Relaxed point defects in Hf8C2O (C2/m)

Each is one defect in a periodic cell, named by the atoms that it adds and removes. Nearby atoms may have rearranged, and its site needn't be the most stable one. Unless it was free, the lattice is the bulk crystal's, which may come from another functional.

One interstitial P atom (C12Hf48O6P), relaxed in r2SCAN with the lattice free:
67
Lattice="-0.0992 -0.0046 9.7693 -4.9508 -11.4853 -4.8853 0.4425 -23.0751 -19.5242" pbc="T T T"
Hf -3.467 -30.616 -20.726
C -3.447 -30.681 -18.28
Hf -3.692 -28.492 -18.325
P -1.141 -24.964 -18.235
Hf -3.512 -30.618 -15.853
Hf -2.884 -27.069 -15.91
Hf -0.729 -24.75 -15.781
Hf -0.557 -21.441 -15.797
O -4.553 -34.421 -14.662
O -4.684 -26.872 -14.645
Hf -3.549 -25.237 -13.468
C -3.515 -30.682 -13.389
Hf -3.719 -28.491 -13.438
C -3.582 -23.014 -13.393
Hf -1.418 -22.919 -13.366
Hf -3.786 -20.811 -13.449
Hf -0.777 -19.305 -13.437
Hf -2.933 -27.074 -11.021
Hf -0.797 -24.767 -10.953
Hf -3.682 -22.916 -10.984
Hf -0.592 -21.441 -11.011
Hf -3.007 -19.384 -11.021
C -0.838 -19.245 -11.012
Hf -0.885 -17.027 -10.928
Hf -3.699 -25.192 -8.578
Hf -3.944 -20.772 -8.55
Hf -0.83 -19.297 -8.556
Hf -3.673 -17.549 -8.594
Hf -0.912 -11.628 -8.555
C -3.689 -22.941 -8.512
Hf -1.518 -22.584 -8.502
C -3.722 -15.32 -8.514
Hf -1.549 -15.209 -8.49
Hf -3.051 -19.395 -6.16
Hf -3.154 -11.664 -6.157
Hf -3.721 -22.927 -6.054
C -0.883 -19.251 -6.117
Hf -3.765 -15.291 -6.106
Hf -0.778 -13.765 -6.08
C -0.986 -11.563 -6.136
Hf -1.043 -9.339 -6.06
Hf -0.937 -17.031 -6.048
O -4.853 -19.21 -4.882
O 0.194 -15.389 -4.874
O 0.118 -7.695 -4.885
Hf -3.682 -17.583 -3.721
Hf -4.013 -13.13 -3.671
Hf -1.003 -11.596 -3.679
Hf -3.795 -9.831 -3.711
C -3.779 -15.352 -3.625
Hf -1.621 -15.204 -3.604
Hf -1.696 -7.515 -3.607
Hf -3.196 -11.667 -1.263
C -1.095 -3.916 -1.261
Hf -3.817 -15.292 -1.168
Hf -0.816 -13.767 -1.192
C -1.033 -11.569 -1.239
Hf -1.082 -9.349 -1.152
Hf -0.871 -6.121 -1.223
O -4.994 -11.502 0.01
Hf -4.018 -13.123 1.215
Hf -3.853 -9.838 1.171
Hf -1.053 -4.224 1.203
Hf -1.715 -7.518 1.27
Hf -0.948 -6.107 3.713
C -1.15 -3.925 3.688
Hf -1.151 -3.956 6.111
